Relaxed surfaces of Ti3W2SbAs9 (C2/m)

Miller indices refer to the conventional cell with roughly a = 13.6 Å, b = 3.4 Å, c = 23.7 Å, beta = 99.5°. A slab's termination, or an adsorbate's site, needn't be the most stable one. Unless it was free, the lattice is the bulk crystal's, which may come from another functional.

A (001) slab (18 As, 2 Sb, 6 Ti and 4 W atoms), relaxed in RPBE:
30
Lattice="3.3839 0 0 -1.692 6.9364 0 0 0 36.159" pbc="T T F"
Sb 1.692 2.747 7.246
As 0 5.545 7.507
Ti 0 0.569 8.3
W 1.692 4.775 9.404
As 0 2.794 9.814
As 0 6.697 10.224
As 1.692 5.032 12.085
As 0 2.089 12.296
Ti 1.692 0.081 12.918
W 0 4.176 13.971
As 1.692 2.233 14.555
As 1.692 6.082 14.85
As 0 4.448 16.681
As 1.692 1.457 16.977
Ti 1.692 6.401 17.536
Ti 1.692 3.54 18.623
As 0 1.549 19.182
As 0 5.493 19.478
As 1.692 3.859 21.309
As 0 0.772 21.604
W 0 5.765 22.188
Ti 0 2.925 23.241
As 1.692 0.917 23.863
As 1.692 4.909 24.074
As 0 3.245 25.935
As 1.692 0.211 26.345
W 1.692 5.167 26.755
Ti 1.692 2.436 27.859
As 0 4.396 28.652
Sb 0 0.259 28.913

A (001) slab with H added as an adsorbate (36 As, 1 H, 4 Sb, 12 Ti and 8 W atoms), relaxed in RPBE with the first 30 atoms held:
61
Lattice="6.7679 0 0 -1.692 6.9364 0 0 0 36.159" pbc="T T F"
Sb 1.692 2.747 5.996
Sb 5.076 2.747 5.996
As 0 5.545 6.257
As 3.384 5.545 6.257
Ti 0 0.569 7.05
Ti 3.384 0.569 7.05
W 1.692 4.775 8.154
W 5.076 4.775 8.154
As 0 2.794 8.564
As 3.384 2.794 8.564
As 0 6.697 8.974
As 3.384 6.697 8.974
As 1.692 5.032 10.835
As 5.076 5.032 10.835
As 0 2.089 11.046
As 3.384 2.089 11.046
Ti 1.692 0.081 11.668
Ti 5.076 0.081 11.668
W 0 4.176 12.721
W 3.384 4.176 12.721
As 1.692 2.233 13.305
As 5.076 2.233 13.305
As 1.692 6.082 13.6
As 5.076 6.082 13.6
As 0 4.448 15.431
As 3.384 4.448 15.431
As 1.692 1.457 15.727
As 5.076 1.457 15.727
Ti 1.692 6.401 16.286
Ti 5.076 6.401 16.286
Ti 1.691 3.54 17.373
Ti 5.076 3.54 17.373
As 0.001 1.547 17.93
As 3.385 1.547 17.93
As 0 5.493 18.229
As 3.384 5.495 18.228
As 1.688 3.851 20.062
As 5.077 3.853 20.06
As 0.001 0.768 20.357
As 3.383 0.766 20.353
W 0 5.761 20.942
W 3.383 5.757 20.934
Ti -0.001 2.92 21.995
Ti 3.384 2.92 21.989
As 1.692 0.901 22.621
As 5.074 0.902 22.602
As 1.695 4.902 22.826
As 5.071 4.903 22.825
As 0 3.219 24.666
As 3.383 3.231 24.668
As 1.691 0.189 25.09
As 5.075 0.189 25.066
W 1.704 5.153 25.53
W 5.062 5.156 25.524
Ti 1.717 2.402 26.585
Ti 5.047 2.396 26.579
As -0.006 4.278 27.339
As 3.385 4.348 27.43
Sb -0.038 0.286 27.623
Sb 3.415 0.28 27.635
H -0.013 4.987 28.712

A (001) slab with H added as an adsorbate (36 As, 1 H, 4 Sb, 12 Ti and 8 W atoms), relaxed in RPBE with the first 30 atoms held:
61
Lattice="6.7679 0 0 -1.692 6.9364 0 0 0 36.159" pbc="T T F"
Sb 1.692 2.747 5.996
Sb 5.076 2.747 5.996
As 0 5.545 6.257
As 3.384 5.545 6.257
Ti 0 0.569 7.05
Ti 3.384 0.569 7.05
W 1.692 4.775 8.154
W 5.076 4.775 8.154
As 0 2.794 8.564
As 3.384 2.794 8.564
As 0 6.697 8.974
As 3.384 6.697 8.974
As 1.692 5.032 10.835
As 5.076 5.032 10.835
As 0 2.089 11.046
As 3.384 2.089 11.046
Ti 1.692 0.081 11.668
Ti 5.076 0.081 11.668
W 0 4.176 12.721
W 3.384 4.176 12.721
As 1.692 2.233 13.305
As 5.076 2.233 13.305
As 1.692 6.082 13.6
As 5.076 6.082 13.6
As 0 4.448 15.431
As 3.384 4.448 15.431
As 1.692 1.457 15.727
As 5.076 1.457 15.727
Ti 1.692 6.401 16.286
Ti 5.076 6.401 16.286
Ti 1.691 3.541 17.375
Ti 5.075 3.541 17.376
As 0.001 1.545 17.929
As 3.384 1.546 17.926
As 0 5.494 18.228
As 3.384 5.494 18.228
As 1.69 3.862 20.062
As 5.075 3.86 20.066
As 0 0.778 20.342
As 3.384 0.775 20.342
W -0.004 5.771 20.942
W 3.385 5.771 20.944
Ti -0.003 2.924 21.998
Ti 3.386 2.927 21.995
As 1.693 0.923 22.604
As 5.069 0.917 22.609
As 1.688 4.904 22.818
As 5.077 4.919 22.832
As -0.012 3.248 24.705
As 3.389 3.259 24.685
As 1.723 0.217 25.033
As 5.037 0.212 25.032
W 1.684 5.175 25.495
W 5.077 5.191 25.546
Ti 1.714 2.426 26.609
Ti 5.044 2.413 26.605
As 0.015 4.379 27.408
As 3.363 4.378 27.41
Sb -0.001 0.289 27.597
Sb 3.372 0.257 27.641
H 5.07 6.635 29.222

A (001) slab (36 As, 4 Sb, 12 Ti and 8 W atoms), relaxed in RPBE with the first 30 atoms held:
60
Lattice="6.7679 0 0 -1.692 6.9364 0 0 0 36.159" pbc="T T F"
Sb 1.692 2.747 5.996
Sb 5.076 2.747 5.996
As 0 5.545 6.257
As 3.384 5.545 6.257
Ti 0 0.569 7.05
Ti 3.384 0.569 7.05
W 1.692 4.775 8.154
W 5.076 4.775 8.154
As 0 2.794 8.564
As 3.384 2.794 8.564
As 0 6.697 8.974
As 3.384 6.697 8.974
As 1.692 5.032 10.835
As 5.076 5.032 10.835
As 0 2.089 11.046
As 3.384 2.089 11.046
Ti 1.692 0.081 11.668
Ti 5.076 0.081 11.668
W 0 4.176 12.721
W 3.384 4.176 12.721
As 1.692 2.233 13.305
As 5.076 2.233 13.305
As 1.692 6.082 13.6
As 5.076 6.082 13.6
As 0 4.448 15.431
As 3.384 4.448 15.431
As 1.692 1.457 15.727
As 5.076 1.457 15.727
Ti 1.692 6.401 16.286
Ti 5.076 6.401 16.286
Ti 1.691 3.541 17.373
Ti 5.075 3.541 17.373
As 0.001 1.548 17.929
As 3.385 1.548 17.929
As -0.001 5.489 18.229
As 3.383 5.489 18.229
As 1.69 3.846 20.06
As 5.075 3.848 20.059
As -0.001 0.759 20.355
As 3.384 0.759 20.354
W -0.001 5.754 20.939
W 3.382 5.753 20.939
Ti -0.002 2.913 21.991
Ti 3.383 2.913 21.991
As 1.691 0.909 22.611
As 5.072 0.907 22.61
As 1.69 4.895 22.825
As 5.074 4.898 22.826
As -0.005 3.236 24.687
As 3.383 3.237 24.689
As 1.689 0.199 25.094
As 5.07 0.198 25.094
W 1.688 5.155 25.508
W 5.073 5.16 25.509
Ti 1.687 2.424 26.612
Ti 5.073 2.424 26.612
As -0.003 4.386 27.407
As 3.381 4.387 27.402
Sb -0.005 0.258 27.678
Sb 3.383 0.251 27.669

A (001) slab with CO added as an adsorbate (36 As, 1 C, 1 O, 4 Sb, 12 Ti and 8 W atoms), relaxed in RPBE with the first 30 atoms held:
62
Lattice="6.7679 0 0 -1.692 6.9364 0 0 0 36.159" pbc="T T F"
Sb 1.692 2.747 5.996
Sb 5.076 2.747 5.996
As 0 5.545 6.257
As 3.384 5.545 6.257
Ti 0 0.569 7.05
Ti 3.384 0.569 7.05
W 1.692 4.775 8.154
W 5.076 4.775 8.154
As 0 2.794 8.564
As 3.384 2.794 8.564
As 0 6.697 8.974
As 3.384 6.697 8.974
As 1.692 5.032 10.835
As 5.076 5.032 10.835
As 0 2.089 11.046
As 3.384 2.089 11.046
Ti 1.692 0.081 11.668
Ti 5.076 0.081 11.668
W 0 4.176 12.721
W 3.384 4.176 12.721
As 1.692 2.233 13.305
As 5.076 2.233 13.305
As 1.692 6.082 13.6
As 5.076 6.082 13.6
As 0 4.448 15.431
As 3.384 4.448 15.431
As 1.692 1.457 15.727
As 5.076 1.457 15.727
Ti 1.692 6.401 16.286
Ti 5.076 6.401 16.286
Ti 1.691 3.542 17.373
Ti 5.076 3.542 17.372
As 0.001 1.549 17.929
As 3.386 1.55 17.928
As 0 5.494 18.229
As 3.384 5.494 18.228
As 1.69 3.856 20.062
As 5.077 3.859 20.059
As 0.002 0.775 20.354
As 3.383 0.776 20.353
W 0.001 5.769 20.94
W 3.382 5.766 20.934
Ti 0.001 2.92 21.999
Ti 3.383 2.923 21.998
As 1.693 0.924 22.625
As 5.072 0.919 22.607
As 1.692 4.907 22.822
As 5.075 4.91 22.814
As 0.003 3.245 24.717
As 3.379 3.236 24.715
As 1.691 0.228 25.115
As 5.074 0.231 25.075
W 1.694 5.18 25.5
W 5.072 5.184 25.467
Ti 5.078 2.446 26.627
Ti 1.686 2.43 26.693
As -0.026 4.483 27.394
As 3.409 4.465 27.386
Sb -0.047 0.196 27.703
Sb 3.427 0.217 27.712
C 1.666 2.411 28.819
O 1.658 2.475 29.976

A (001) slab with CO added as an adsorbate (36 As, 1 C, 1 O, 4 Sb, 12 Ti and 8 W atoms), relaxed in RPBE with the first 30 atoms held:
62
Lattice="6.7679 0 0 -1.692 6.9364 0 0 0 36.159" pbc="T T F"
Sb 1.692 2.747 5.996
Sb 5.076 2.747 5.996
As 0 5.545 6.257
As 3.384 5.545 6.257
Ti 0 0.569 7.05
Ti 3.384 0.569 7.05
W 1.692 4.775 8.154
W 5.076 4.775 8.154
As 0 2.794 8.564
As 3.384 2.794 8.564
As 0 6.697 8.974
As 3.384 6.697 8.974
As 1.692 5.032 10.835
As 5.076 5.032 10.835
As 0 2.089 11.046
As 3.384 2.089 11.046
Ti 1.692 0.081 11.668
Ti 5.076 0.081 11.668
W 0 4.176 12.721
W 3.384 4.176 12.721
As 1.692 2.233 13.305
As 5.076 2.233 13.305
As 1.692 6.082 13.6
As 5.076 6.082 13.6
As 0 4.448 15.431
As 3.384 4.448 15.431
As 1.692 1.457 15.727
As 5.076 1.457 15.727
Ti 1.692 6.401 16.286
Ti 5.076 6.401 16.286
Ti 1.691 3.54 17.376
Ti 5.077 3.54 17.373
As 0.002 1.545 17.936
As 3.385 1.545 17.933
As 0 5.495 18.229
As 3.385 5.496 18.227
As 1.689 3.861 20.066
As 5.079 3.863 20.058
As 3.383 0.781 20.346
As 0.001 0.787 20.359
W 0.001 5.775 20.946
W 3.383 5.772 20.938
Ti -0.004 2.926 22.008
Ti 3.382 2.921 21.995
As 1.694 0.918 22.641
As 5.067 0.914 22.627
As 1.7 4.913 22.824
As 5.073 4.907 22.804
As 0.006 3.249 24.699
As 3.374 3.236 24.701
As 1.655 0.22 25.102
As 5.078 0.228 25.078
W 1.688 5.175 25.506
W 5.029 5.162 25.473
Ti 1.632 2.418 26.69
Ti 5.232 2.378 26.727
As 3.405 4.39 27.363
As -0.086 4.7 27.4
Sb 3.338 0.289 27.712
C -0.058 2.42 28.076
Sb 4.698 6.702 28.069
O 1.044 2.378 28.712
